Relaxed structures from a DFT study of an O vacancy near the interface of Si4O5N2 on Si(001)

They can include metastable forms and reference structures, such as a clean host or a free molecule. Learned potentials proposed many of the starting structures, and made any amorphous part.

A reaction's end (H7N22O53Si154, net moment 1 μB), relaxed in r2SCAN under constraints:
236
Lattice="11.5491 0 0 0 11.5491 0 -0.5436 -0.5228 28.8671" pbc="T T T"
O 10.91 7.306 0.127
O 0.387 11.347 0.29
O 3.287 11.31 0.31
Si 9.295 3.825 0.521
Si 10.292 11.407 0.492
O 5.124 6.022 0.571
Si 4.554 7.537 0.628
Si 4.931 11.246 0.604
Si 2.187 3.562 0.666
Si 5.172 3.277 0.811
Si 9.472 7.447 0.983
Si 2.261 7.585 1.013
Si 1.834 11.348 1.114
Si 9.56 1.785 1.795
O 5.568 8.078 1.786
Si 5.463 5.235 2.014
Si 1.795 5.526 2.031
Si 9.551 9.572 1.957
Si 5.476 1.452 2.119
Si 1.836 1.821 2.234
Si 9.393 5.503 2.189
Si 5.534 9.66 2.262
Si 1.81 9.421 2.375
Si 7.579 1.717 3.248
Si 11.348 1.854 3.406
Si 7.398 5.596 3.385
Si 11.399 5.553 3.423
Si 7.611 9.646 3.381
Si 3.656 5.56 3.504
Si 11.334 9.451 3.515
Si 3.697 1.716 3.628
Si 3.692 9.559 3.725
Si 7.496 3.649 4.721
Si 7.5 7.599 4.691
Si 7.581 -0.069 4.81
Si 11.352 7.493 4.812
Si 11.36 11.446 4.784
Si 3.701 3.683 4.911
Si 11.376 3.698 4.857
Si 3.701 7.511 4.872
Si 3.645 11.438 5.047
Si 9.404 7.53 6.136
Si 9.473 -0.106 6.192
Si 1.747 3.682 6.234
Si 5.647 3.673 6.212
Si 9.411 3.7 6.16
Si 1.736 7.532 6.186
Si 5.646 7.553 6.181
Si 5.66 11.425 6.221
Si 1.67 11.433 6.252
Si 9.417 5.628 7.543
Si 1.711 9.474 7.537
Si 9.443 9.478 7.512
Si 1.728 1.781 7.613
Si 5.63 1.768 7.595
Si 9.453 1.794 7.573
Si 1.747 5.627 7.58
Si 5.651 5.626 7.555
Si 5.623 9.48 7.553
Si 3.684 1.758 8.926
Si 3.7 5.636 8.922
Si 11.356 5.634 8.929
Si 3.653 9.498 8.874
Si 7.541 9.493 8.918
Si 11.359 9.488 8.907
Si 7.538 1.764 8.952
Si 11.367 1.783 8.96
Si 7.535 5.632 8.958
Si -0.17 -0.157 10.317
Si 3.666 -0.164 10.29
Si 7.528 -0.155 10.331
Si -0.171 3.699 10.301
Si 3.69 3.682 10.272
Si 7.525 3.686 10.291
Si -0.17 7.591 10.279
Si 3.665 7.601 10.263
Si 7.536 7.587 10.291
Si 1.774 3.667 11.648
Si 5.601 3.692 11.65
Si 9.444 3.651 11.632
Si 9.469 7.614 11.64
Si 5.587 7.667 11.623
Si 1.769 -0.163 11.695
Si 5.569 -0.152 11.676
Si 9.463 -0.147 11.694
Si 1.751 7.57 11.666
Si 9.49 5.623 12.858
Si 5.544 5.706 12.87
Si 5.567 1.763 13.041
Si 1.762 5.598 12.976
Si 1.752 1.763 13.073
Si 9.452 1.767 13.073
Si 1.807 9.474 13.095
Si 5.621 9.532 13.127
Si 9.457 9.503 13.089
Si 7.527 5.786 14.062
Si -0.204 5.458 14.27
Si 3.696 5.686 14.331
Si 7.49 1.729 14.404
Si -0.147 9.44 14.423
Si -0.174 1.72 14.463
Si 3.673 1.821 14.462
Si 3.717 9.47 14.545
Si 7.566 9.634 14.531
Si 7.339 3.867 15.303
Si -0.112 7.384 15.554
Si 7.545 7.562 15.613
Si -0.178 -0.218 15.846
Si 3.733 -0.094 15.845
Si 3.618 3.821 15.772
Si -0.251 3.629 15.852
Si 3.735 7.487 15.899
Si 7.639 -0.012 16.085
Si 9.08 3.873 16.764
Si 5.636 4.454 16.82
Si 9.505 7.109 16.809
Si 5.788 6.812 16.961
Si 1.687 6.908 16.974
Si 1.751 0.15 17.08
H 1.741 1.65 17.119
Si 1.709 4.389 17.093
Si 5.592 -0.041 17.323
N 9.3 5.445 17.421
Si 9.698 -0.041 17.538
O 8.33 2.767 17.801
O 5.373 10.107 18.217
O 1.363 7.875 18.277
N 5.67 1.345 18.443
O 6.062 3.956 18.364
O 6.291 7.001 18.517
N 9.809 7.635 18.458
O 9.508 10.218 18.501
O 10.246 1.082 18.636
Si 6.923 2.601 18.624
O 1.979 3.707 18.571
Si 9.716 6.002 18.962
Si 1.853 -0.069 19.428
O 11.146 5.421 19.465
Si 9.438 8.935 19.484
N 3.578 -0.108 19.628
O 3.425 8.66 19.576
Si 4.441 9.932 19.562
Si 1.815 8.375 19.746
Si 4.556 1.317 19.801
Si 7.15 7.068 19.893
N 1.064 1.481 20.001
Si 1.934 3.033 20.049
N 7.835 8.658 20.046
Si 10.891 1.302 20.129
O 7.42 2.314 20.129
N 8.481 5.911 20.119
N 1.22 9.99 20.186
N 3.502 2.525 20.576
O 1.361 7.083 20.714
O 7.58 -0.304 20.82
Si 0.445 5.681 20.831
O 10.405 9.052 20.835
O 5.436 9.695 20.814
O 10.153 2.502 20.942
H 6.152 6.837 20.938
O 1.334 4.283 20.998
O 10.688 0.013 21.09
Si 7.038 9.741 21.084
Si 7.057 1.178 21.252
N 5.378 1.151 21.359
Si -0.043 10.185 21.386
Si 8.993 5.634 21.725
N 10.728 5.835 22.022
H 2.911 0.513 22.071
Si 3.886 1.609 22.075
O 8.574 4.155 22.222
Si 9.231 2.685 22.287
H 3.069 9.584 22.252
O 7.995 1.642 22.483
O 8.098 6.697 22.557
O 7.317 9.276 22.625
Si 7.222 7.812 23.318
O 5.636 7.416 23.351
O 3.92 2.044 23.645
O 10.132 2.519 23.605
H 1.234 4.732 23.705
Si 10.925 6.141 23.705
O 10.725 7.732 24.015
Si 0.962 10.85 23.956
O 2.448 -0.063 24.324
H 7.058 4.361 24.339
N 0.837 5.459 24.287
O 3.217 8.062 24.288
O -0.039 0.489 24.43
O 9.624 5.514 24.464
Si 4.697 7.498 24.667
Si 3.53 1.021 24.895
Si 10.488 1.645 24.91
N 7.809 7.739 24.925
N 0.847 9.449 24.964
N 7.088 4.939 25.167
Si 8.359 6.076 25.315
Si 10.871 8.743 25.282
O 4.866 0.245 25.396
O 4.584 6.018 25.36
O 9.765 9.907 25.416
Si 2.166 8.493 25.467
O 9.219 0.917 25.612
N 5.345 8.617 25.802
Si 1.33 5.543 25.94
O -0.443 2.698 25.963
Si 7.027 8.828 26.031
N 7.249 10.552 26.009
O 2.999 1.936 26.124
Si 5.711 5.137 26.162
O 1.791 7.077 26.174
Si 8.881 11.008 26.234
O 2.454 4.461 26.376
Si 5.896 -0.087 26.626
O 2.908 9.392 26.58
O 10.881 7.898 26.659
N 5.07 3.666 26.781
N 8.848 6.159 26.937
Si 3.376 3.276 26.998
N -0.021 5.236 26.974
Si 4.394 9.107 27.134
O 6.456 1.293 27.272
Si -0.4 3.586 27.313
O 6.272 6.031 27.41
Si 10.445 6.506 27.392
O 7.418 8.382 27.55
O 9.207 10.986 27.828
Si 6.049 2.742 27.913
Si 7.605 6.796 27.943
N 5.056 10.534 27.85
O 0.681 2.844 28.241
O 9.824 3.538 28.203
O 4.299 7.892 28.181
O 7.391 3.438 28.486
H 1.2 7.294 28.52
N 3.166 2.981 28.716

A reaction's end (H7N22O53Si154, net moment 1 μB), relaxed in r2SCAN:
236
Lattice="11.5491 0 0 0 11.5491 0 -0.5436 -0.5228 28.8671" pbc="T T T"
O 10.902 7.308 0.125
O 0.38 11.35 0.289
O 3.28 11.312 0.308
Si 9.287 3.829 0.519
Si 10.285 11.409 0.491
O 5.118 6.026 0.569
Si 4.547 7.54 0.626
Si 4.924 11.249 0.602
Si 2.181 3.564 0.665
Si 5.166 3.28 0.807
Si 9.464 7.449 0.981
Si 2.254 7.587 1.011
Si 1.828 11.35 1.113
Si 9.553 1.788 1.794
O 5.561 8.081 1.784
Si 5.456 5.237 2.011
Si 1.789 5.529 2.03
Si 9.545 9.574 1.956
Si 5.47 1.455 2.117
Si 1.83 1.824 2.233
Si 9.385 5.506 2.188
Si 5.528 9.663 2.261
Si 1.804 9.423 2.375
Si 7.572 1.72 3.247
Si 11.342 1.857 3.405
Si 7.39 5.598 3.384
Si 11.393 5.556 3.422
Si 7.605 9.649 3.38
Si 3.65 5.563 3.503
Si 11.327 9.454 3.514
Si 3.692 1.719 3.627
Si 3.686 9.562 3.724
Si 7.489 3.652 4.72
Si 7.493 7.601 4.69
Si 7.575 -0.066 4.809
Si 11.346 7.496 4.811
Si 11.354 11.448 4.782
Si 3.695 3.685 4.91
Si 11.369 3.701 4.856
Si 3.695 7.514 4.872
Si 3.64 11.441 5.046
Si 9.398 7.533 6.135
Si 9.467 -0.103 6.192
Si 1.741 3.685 6.233
Si 5.641 3.676 6.212
Si 9.405 3.703 6.16
Si 1.73 7.535 6.185
Si 5.639 7.556 6.181
Si 5.655 11.428 6.221
Si 1.664 -0.113 6.251
Si 9.412 5.631 7.543
Si 1.705 9.477 7.537
Si 9.438 9.481 7.512
Si 1.722 1.784 7.613
Si 5.624 1.771 7.595
Si 9.447 1.797 7.573
Si 1.742 5.63 7.58
Si 5.645 5.629 7.555
Si 5.618 9.483 7.553
Si 3.678 1.762 8.927
Si 3.695 5.639 8.922
Si 11.35 5.637 8.93
Si 3.647 9.501 8.874
Si 7.535 9.496 8.918
Si 11.353 9.491 8.907
Si 7.533 1.767 8.953
Si 11.362 1.786 8.96
Si 7.529 5.635 8.958
Si -0.176 -0.153 10.318
Si 3.66 -0.16 10.29
Si 7.523 -0.151 10.331
Si -0.176 3.702 10.302
Si 3.685 3.685 10.273
Si 7.52 3.689 10.292
Si -0.175 7.594 10.279
Si 3.659 7.605 10.263
Si 7.531 7.59 10.291
Si 1.769 3.67 11.649
Si 9.439 3.655 11.634
Si 9.464 7.617 11.641
Si 5.582 7.67 11.623
Si 1.764 -0.16 11.696
Si 5.564 -0.149 11.677
Si 9.458 -0.144 11.695
Si 5.596 3.695 11.651
Si 1.746 7.573 11.666
Si 9.486 5.627 12.859
Si 5.539 5.709 12.87
Si 5.562 1.766 13.043
Si 1.757 5.601 12.977
Si 1.747 1.766 13.074
Si 9.447 1.77 13.075
Si 1.802 9.477 13.096
Si 5.616 9.535 13.128
Si 9.453 9.507 13.09
Si 7.522 5.789 14.063
Si -0.209 5.463 14.272
Si 3.692 5.689 14.332
Si 7.485 1.731 14.406
Si -0.152 9.444 14.425
Si -0.178 1.723 14.464
Si 3.668 1.823 14.465
Si 3.712 9.473 14.546
Si 7.561 9.637 14.532
Si 7.334 3.87 15.305
Si -0.116 7.389 15.557
Si 7.541 7.565 15.614
Si -0.182 -0.215 15.849
Si 3.728 -0.093 15.849
Si 3.613 3.825 15.774
Si -0.256 3.633 15.853
Si 3.731 7.491 15.899
Si 7.635 -0.01 16.087
Si 9.076 3.877 16.764
Si 5.632 4.458 16.822
Si 9.501 7.114 16.811
Si 5.784 6.815 16.962
Si 1.683 6.914 16.977
Si 1.746 0.15 17.086
H 1.738 1.649 17.128
Si 1.704 4.394 17.095
Si 5.588 -0.04 17.326
N 9.295 5.449 17.422
Si 9.695 -0.038 17.54
O 8.327 2.771 17.802
O 5.37 10.109 18.223
O 1.364 7.884 18.28
N 5.667 1.347 18.444
O 6.058 3.959 18.366
O 6.287 7.006 18.518
N 9.805 7.639 18.46
O 9.504 10.222 18.504
O 10.243 1.085 18.639
Si 6.92 2.604 18.625
O 1.973 3.71 18.572
Si 9.712 6.005 18.963
Si 1.85 -0.068 19.436
O 11.141 5.424 19.466
Si 9.434 8.939 19.488
N 3.576 -0.104 19.631
O 3.424 8.663 19.596
Si 4.439 9.935 19.569
Si 4.553 1.321 19.802
Si 1.813 8.377 19.752
Si 7.145 7.072 19.894
N 1.061 1.483 20.005
N 7.83 8.662 20.049
Si 10.888 1.304 20.132
O 7.418 2.318 20.129
Si 1.929 3.036 20.05
N 8.476 5.914 20.119
N 1.226 9.991 20.203
N 3.499 2.53 20.575
O 1.356 7.084 20.716
O 7.577 -0.3 20.822
Si 0.44 5.683 20.833
O 10.403 9.056 20.838
O 5.431 9.703 20.824
O 10.15 2.505 20.943
H 6.146 6.839 20.938
O 1.329 4.285 21
O 10.687 0.016 21.093
Si 7.033 9.746 21.088
Si 7.054 1.183 21.253
N 5.375 1.155 21.359
Si -0.045 10.188 21.393
Si 8.988 5.637 21.725
N 10.722 5.839 22.021
H 2.908 0.523 22.069
Si 3.884 1.617 22.076
H 5.561 4.268 22.056
O 8.572 4.158 22.222
Si 9.228 2.688 22.288
O 7.991 1.646 22.485
O 8.093 6.7 22.556
O 7.316 9.28 22.628
O 5.631 7.421 23.347
Si 7.218 7.816 23.317
O 3.914 2.047 23.647
O 10.13 2.521 23.606
H 1.222 4.728 23.705
Si 10.918 6.143 23.705
O 10.719 7.734 24.015
Si 0.953 10.852 23.955
O 2.445 -0.069 24.311
H 7.043 4.371 24.329
N 0.829 5.459 24.284
O 3.212 8.077 24.276
O -0.041 0.494 24.434
O 9.617 5.516 24.463
Si 4.688 7.505 24.659
Si 3.522 1.018 24.892
Si 10.483 1.648 24.911
N 7.803 7.741 24.925
N 0.84 9.452 24.962
N 7.079 4.942 25.163
Si 8.351 6.077 25.313
Si 10.865 8.745 25.282
O 4.858 0.244 25.393
O 4.574 6.025 25.353
O 9.76 9.909 25.415
Si 2.162 8.497 25.46
O 9.214 0.92 25.611
N 5.338 8.62 25.799
Si 1.324 5.545 25.936
O -0.45 2.702 25.964
Si 7.019 8.83 26.029
N 7.242 10.554 26.008
O 2.99 1.933 26.121
Si 5.7 5.142 26.155
O 1.788 7.079 26.165
Si 8.875 11.01 26.233
O 2.446 4.46 26.372
Si 5.889 -0.085 26.624
O 2.901 9.394 26.576
O 10.875 7.9 26.658
N 5.061 3.669 26.776
N 8.841 6.161 26.935
Si 3.368 3.275 26.994
N -0.026 5.24 26.973
Si 4.387 9.109 27.131
O 6.447 1.296 27.267
Si -0.406 3.59 27.313
O 6.264 6.034 27.405
Si 10.438 6.509 27.39
O 7.409 8.383 27.549
N 5.049 10.537 27.848
O 9.2 10.988 27.827
Si 6.041 2.746 27.908
Si 7.596 6.797 27.94
O 0.674 2.847 28.242
O 9.818 3.545 28.204
O 4.292 7.895 28.179
O 7.384 3.441 28.481
H 1.195 7.296 28.518
N 3.159 2.982 28.713

A reaction's end (H7N22O53Si154, net moment 1 μB), relaxed in r2SCAN:
236
Lattice="11.5491 0 0 0 11.5491 0 -0.5436 -0.5228 28.8671" pbc="T T T"
O 10.906 7.308 0.127
O 0.384 11.347 0.29
O 3.284 11.309 0.312
Si 9.291 3.828 0.52
Si 10.288 11.409 0.491
O 5.121 6.021 0.57
Si 4.55 7.535 0.627
Si 4.927 11.243 0.61
Si 2.184 3.561 0.666
Si 5.168 3.276 0.809
Si 9.468 7.448 0.983
Si 2.257 7.584 1.013
Si 1.83 11.347 1.115
Si 9.557 1.787 1.794
O 5.565 8.076 1.784
Si 5.46 5.234 2.013
Si 1.794 5.526 2.032
Si 9.547 9.573 1.957
Si 5.474 1.452 2.119
Si 1.834 1.821 2.234
Si 9.391 5.504 2.19
Si 5.53 9.656 2.266
Si 1.806 9.42 2.376
Si 7.577 1.717 3.248
Si 11.346 1.854 3.406
Si 7.395 5.595 3.385
Si 11.398 5.553 3.423
Si 7.609 9.645 3.382
Si 3.655 5.559 3.505
Si 11.33 9.451 3.515
Si 3.696 1.715 3.629
Si 3.688 9.556 3.727
Si 7.495 3.648 4.721
Si 7.498 7.597 4.691
Si 7.58 -0.07 4.81
Si 11.351 7.493 4.812
Si 11.358 11.445 4.783
Si 3.701 3.681 4.912
Si 11.375 3.698 4.857
Si 3.699 7.509 4.874
Si 3.644 11.437 5.047
Si 9.403 7.529 6.136
Si 9.472 -0.107 6.193
Si 1.746 3.681 6.234
Si 5.646 3.672 6.213
Si 9.41 3.699 6.16
Si 1.734 7.531 6.186
Si 5.645 7.552 6.182
Si 5.66 11.424 6.221
Si 1.669 11.432 6.251
Si 9.418 5.627 7.544
Si 1.71 9.473 7.537
Si 9.443 9.477 7.512
Si 1.728 1.78 7.613
Si 5.63 1.767 7.595
Si 9.453 1.793 7.573
Si 1.747 5.626 7.58
Si 5.651 5.625 7.556
Si 5.624 9.479 7.553
Si 3.684 1.758 8.927
Si 3.701 5.635 8.922
Si 11.356 5.632 8.93
Si 3.653 9.497 8.874
Si 7.541 9.492 8.918
Si 11.359 9.487 8.907
Si 7.539 1.763 8.953
Si 11.367 1.782 8.961
Si 7.535 5.631 8.959
Si -0.169 -0.158 10.318
Si 3.667 -0.165 10.29
Si 7.529 -0.155 10.331
Si -0.17 3.698 10.302
Si 3.691 3.681 10.273
Si 7.526 3.685 10.292
Si -0.169 7.589 10.279
Si 3.666 7.601 10.263
Si 7.537 7.586 10.291
Si 1.776 3.666 11.648
Si 9.446 3.651 11.633
Si 9.471 7.613 11.64
Si 5.588 7.666 11.623
Si 1.771 -0.164 11.695
Si 5.57 -0.153 11.677
Si 9.464 -0.148 11.694
Si 5.602 3.691 11.65
Si 1.753 7.568 11.666
Si 9.493 5.623 12.859
Si 5.545 5.705 12.87
Si 5.569 1.762 13.042
Si 1.764 5.597 12.977
Si 1.755 1.762 13.073
Si 9.454 1.766 13.074
Si 1.809 9.473 13.095
Si 5.623 9.531 13.127
Si 9.46 9.502 13.089
Si 7.529 5.786 14.062
Si -0.201 5.459 14.271
Si 3.699 5.684 14.332
Si 7.493 1.727 14.404
Si -0.144 9.44 14.423
Si -0.17 1.72 14.462
Si 3.675 1.819 14.465
Si 3.719 9.468 14.545
Si 7.568 9.633 14.53
Si 7.342 3.866 15.302
Si -0.108 7.385 15.555
Si 7.548 7.561 15.612
Si -0.174 -0.218 15.846
Si 3.735 -0.098 15.847
Si 3.621 3.82 15.775
Si -0.247 3.63 15.851
Si 3.738 7.486 15.898
Si 7.642 -0.014 16.085
Si 9.085 3.873 16.761
Si 5.642 4.452 16.822
Si 9.509 7.109 16.808
Si 5.791 6.81 16.959
Si 1.691 6.91 16.977
Si 1.753 0.145 17.084
H 1.746 1.644 17.126
Si 1.711 4.39 17.094
Si 5.596 -0.043 17.323
N 9.304 5.444 17.42
Si 9.703 -0.04 17.536
O 8.336 2.765 17.795
O 5.379 10.107 18.223
O 1.374 7.88 18.28
N 5.672 1.348 18.434
O 6.071 3.956 18.366
O 6.291 6.999 18.516
N 9.815 7.635 18.456
O 9.516 10.218 18.499
O 10.251 1.082 18.635
Si 6.931 2.598 18.621
O 1.977 3.707 18.573
Si 9.721 6.002 18.961
Si 1.859 -0.072 19.434
O 11.149 5.422 19.466
Si 9.442 8.936 19.482
N 3.584 -0.104 19.626
O 3.432 8.663 19.596
Si 4.448 9.935 19.569
Si 4.559 1.326 19.791
Si 1.822 8.374 19.752
Si 7.153 7.069 19.89
N 1.069 1.478 20.002
N 7.837 8.659 20.038
Si 10.897 1.3 20.128
O 7.435 2.302 20.121
Si 1.934 3.033 20.051
N 8.485 5.913 20.117
N 1.234 9.988 20.202
N 3.501 2.526 20.575
O 1.364 7.082 20.717
O 7.589 -0.308 20.816
Si 0.447 5.681 20.833
O 10.409 9.052 20.833
O 5.44 9.701 20.824
O 10.168 2.506 20.939
H 6.157 6.84 20.937
O 1.334 4.282 21.001
O 10.692 0.013 21.09
Si 7.043 9.74 21.082
N 5.386 1.169 21.342
Si 7.067 1.173 21.252
Si -0.04 10.185 21.389
Si 8.995 5.632 21.722
N 10.729 5.837 22.022
H 2.927 0.503 22.066
Si 3.894 1.606 22.071
O 8.58 4.152 22.215
Si 9.243 2.687 22.282
O 8.011 1.643 22.476
O 8.095 6.683 22.562
O 7.341 9.259 22.614
O 5.635 7.423 23.348
Si 7.224 7.804 23.317
H 6.304 -0.177 23.478
O 3.927 2.037 23.643
O 10.14 2.524 23.604
H 1.23 4.731 23.708
Si 10.923 6.142 23.706
O 10.722 7.733 24.016
Si 0.954 10.852 23.954
O 2.446 -0.068 24.311
H 7.057 4.357 24.341
N 0.835 5.461 24.287
O 3.216 8.077 24.279
O -0.04 0.492 24.433
O 9.623 5.513 24.467
Si 4.692 7.506 24.661
Si 3.519 1.021 24.893
Si 10.486 1.649 24.91
N 7.806 7.738 24.926
N 0.842 9.453 24.964
N 7.085 4.939 25.166
Si 8.357 6.074 25.316
Si 10.867 8.744 25.282
O 4.844 0.247 25.425
O 4.58 6.025 25.354
O 9.76 9.908 25.415
Si 2.165 8.5 25.462
O 9.215 0.92 25.608
N 5.342 8.62 25.801
Si 1.327 5.548 25.94
O -0.446 2.701 25.965
Si 7.023 8.828 26.03
N 7.243 10.555 26.012
O 2.981 1.946 26.112
Si 5.705 5.14 26.157
O 1.789 7.082 26.168
Si 8.878 11.012 26.233
O 2.452 4.47 26.38
Si 5.891 -0.087 26.64
O 2.906 9.395 26.579
O 10.877 7.9 26.66
N 5.065 3.667 26.778
N 8.845 6.159 26.938
Si 3.37 3.278 26.995
N -0.024 5.24 26.974
Si 4.391 9.107 27.136
O 6.455 1.294 27.279
Si -0.403 3.59 27.313
O 6.267 6.033 27.407
Si 10.442 6.509 27.393
O 7.414 8.382 27.55
O 9.204 10.99 27.826
Si 6.045 2.747 27.914
Si 7.6 6.797 27.942
N 5.056 10.529 27.86
O 0.676 2.847 28.244
O 9.819 3.541 28.2
O 4.294 7.889 28.179
O 7.386 3.444 28.487
H 1.199 7.292 28.519
N 3.162 2.978 28.713

A reaction's end (H7N22O53Si154, net moment 1 μB), relaxed in r2SCAN under constraints:
236
Lattice="11.5491 0 0 0 11.5491 0 -0.5436 -0.5228 28.8671" pbc="T T T"
O 10.92 7.293 0.147
O 3.288 11.311 0.31
O 0.383 11.35 0.296
Si 9.301 3.832 0.54
Si 10.29 11.42 0.516
O 5.133 6.022 0.574
Si 4.562 7.536 0.629
Si 4.932 11.246 0.605
Si 2.194 3.556 0.661
Si 5.185 3.279 0.816
Si 9.477 7.447 0.992
Si 2.267 7.583 1.011
Si 1.834 11.347 1.115
Si 9.563 1.793 1.816
O 5.572 8.078 1.789
Si 5.467 5.237 2.019
Si 1.796 5.523 2.026
Si 9.552 9.573 1.963
Si 5.48 1.451 2.121
Si 1.838 1.821 2.234
Si 9.387 5.508 2.205
Si 5.535 9.66 2.264
Si 1.812 9.418 2.374
Si 7.579 1.718 3.258
Si 11.355 1.857 3.416
Si 7.394 5.599 3.397
Si 11.402 5.554 3.425
Si 7.612 9.647 3.385
Si 3.655 5.558 3.503
Si 11.337 9.451 3.517
Si 3.7 1.716 3.628
Si 3.692 9.558 3.725
Si 7.495 3.649 4.728
Si 7.499 7.601 4.697
Si 7.583 -0.07 4.814
Si 11.354 7.493 4.813
Si 11.364 11.445 4.786
Si 3.703 3.682 4.912
Si 11.38 3.702 4.862
Si 3.701 7.51 4.872
Si 3.646 11.437 5.046
Si 9.405 7.529 6.137
Si 9.476 -0.108 6.194
Si 1.75 3.682 6.237
Si 5.646 3.672 6.216
Si 9.413 3.699 6.163
Si 1.737 7.531 6.186
Si 5.644 7.552 6.184
Si 5.661 11.423 6.222
Si 1.673 11.431 6.253
Si 9.418 5.627 7.545
Si 1.712 9.472 7.538
Si 9.445 9.477 7.513
Si 1.729 1.779 7.613
Si 5.63 1.766 7.596
Si 9.454 1.793 7.574
Si 1.749 5.627 7.581
Si 5.651 5.625 7.557
Si 5.622 9.479 7.554
Si 3.684 1.755 8.926
Si 3.701 5.634 8.922
Si 11.357 5.632 8.929
Si 3.653 9.496 8.874
Si 7.541 9.49 8.918
Si 11.36 9.485 8.907
Si 7.539 1.762 8.952
Si 11.368 1.78 8.961
Si 7.535 5.63 8.958
Si -0.17 -0.16 10.317
Si 3.665 -0.167 10.289
Si 7.528 -0.157 10.33
Si -0.17 3.697 10.3
Si 3.69 3.679 10.269
Si 7.525 3.683 10.291
Si -0.169 7.588 10.278
Si 3.665 7.599 10.262
Si 7.536 7.584 10.29
Si 9.445 3.648 11.63
Si 1.776 3.663 11.645
Si 5.599 3.688 11.646
Si 9.469 7.61 11.639
Si 5.587 7.664 11.622
Si 1.769 -0.168 11.694
Si 5.568 -0.156 11.674
Si 9.463 -0.151 11.692
Si 1.752 7.565 11.664
Si 9.491 5.619 12.856
Si 5.54 5.701 12.865
Si 5.564 1.759 13.037
Si 1.762 5.593 12.973
Si 1.753 1.759 13.069
Si 9.452 1.763 13.071
Si 1.808 9.469 13.093
Si 5.62 9.528 13.125
Si 9.457 9.499 13.086
Si 7.523 5.779 14.054
Si -0.202 5.45 14.267
Si 3.695 5.682 14.329
Si 7.488 1.726 14.397
Si -0.147 9.431 14.417
Si -0.171 1.714 14.458
Si 3.672 1.815 14.462
Si 3.717 9.466 14.544
Si 7.564 9.63 14.527
Si 7.337 3.862 15.299
Si -0.115 7.376 15.549
Si 7.536 7.553 15.602
Si -0.174 -0.226 15.836
Si 3.731 -0.1 15.846
Si -0.25 3.621 15.85
Si 3.616 3.817 15.769
Si 3.732 7.483 15.899
Si 7.635 -0.013 16.076
Si 9.08 3.861 16.758
Si 5.635 4.448 16.816
Si 9.495 7.092 16.789
Si 5.785 6.805 16.958
Si 1.682 6.907 16.976
Si 1.748 0.14 17.082
H 1.738 1.639 17.124
Si 1.708 4.388 17.091
Si 5.591 -0.045 17.323
N 9.301 5.432 17.417
Si 9.694 -0.037 17.512
O 8.325 2.757 17.793
O 5.374 10.104 18.22
O 1.363 7.874 18.281
N 5.668 1.341 18.442
O 6.061 3.952 18.36
N 9.79 7.632 18.43
O 6.291 6.989 18.514
O 9.488 10.225 18.477
O 10.254 1.092 18.599
Si 6.921 2.596 18.619
O 1.983 3.708 18.569
Si 9.716 6.003 18.954
Si 1.855 -0.073 19.434
Si 9.42 8.934 19.448
O 11.148 5.436 19.466
N 3.579 -0.109 19.63
O 3.428 8.658 19.586
Si 4.443 9.931 19.566
Si 4.557 1.316 19.802
Si 1.819 8.37 19.75
Si 7.15 7.063 19.89
N 1.068 1.482 19.991
Si 1.937 3.033 20.047
N 7.825 8.659 20.032
Si 10.893 1.308 20.095
O 7.422 2.31 20.123
N 8.488 5.913 20.118
N 1.233 9.984 20.203
N 3.504 2.525 20.576
O 1.37 7.08 20.719
O 7.58 -0.308 20.817
Si 0.449 5.683 20.834
O 10.409 9.028 20.776
O 5.431 9.698 20.823
O 10.157 2.499 20.923
H 6.156 6.832 20.938
O 10.679 0.004 21.024
O 1.332 4.281 20.995
Si 7.035 9.738 21.08
Si 7.061 1.175 21.248
N 5.381 1.151 21.358
Si -0.074 10.175 21.351
Si 9.003 5.633 21.724
N 10.736 5.84 22.029
H 2.91 0.519 22.076
Si 3.89 1.61 22.076
O 8.591 4.15 22.216
Si 9.243 2.677 22.276
O 8.002 1.64 22.475
O 8.108 6.693 22.558
O 7.321 9.269 22.618
Si 7.232 7.808 23.318
H 9.923 10.231 23.251
O 5.647 7.408 23.352
O 3.932 2.047 23.646
O 10.15 2.495 23.589
H 1.218 4.688 23.723
Si 10.933 6.126 23.717
Si 0.978 10.866 23.984
O 10.741 7.708 24.068
O 2.478 -0.073 24.333
N 0.845 5.438 24.29
O 3.235 8.076 24.276
H 7.075 4.357 24.353
O 0.005 0.514 24.49
O 9.625 5.495 24.461
Si 4.707 7.501 24.665
Si 3.55 1.023 24.899
Si 10.491 1.651 24.918
N 7.822 7.741 24.924
N 0.86 9.452 24.969
N 7.099 4.943 25.176
Si 8.373 6.076 25.318
Si 10.896 8.737 25.318
O 4.887 0.252 25.398
O 4.594 6.024 25.366
Si 2.184 8.494 25.459
O 9.783 9.89 25.508
O 9.224 0.908 25.605
N 5.359 8.618 25.802
Si 1.344 5.539 25.941
O -0.478 2.726 25.969
Si 7.04 8.829 26.031
N 7.258 10.553 26.018
O 3.015 1.936 26.127
Si 5.721 5.142 26.167
O 1.809 7.073 26.155
Si 8.884 11.017 26.266
O 2.469 4.461 26.379
Si 5.906 -0.086 26.633
O 2.921 9.386 26.581
O 10.925 7.903 26.702
N 5.083 3.669 26.787
N 8.871 6.171 26.938
Si 3.39 3.276 27.003
N -0.001 5.241 26.986
Si 4.406 9.105 27.135
O 6.465 1.293 27.281
Si -0.392 3.595 27.326
O 6.289 6.034 27.415
Si 10.467 6.508 27.411
O 7.431 8.385 27.552
Si 6.063 2.745 27.918
Si 7.622 6.801 27.944
N 5.062 10.534 27.854
O 9.185 11.033 27.862
O 0.703 2.832 28.224
O 4.312 7.889 28.182
O 9.857 3.565 28.252
O 7.414 3.435 28.478
H 1.213 7.294 28.516
N 3.179 2.98 28.72
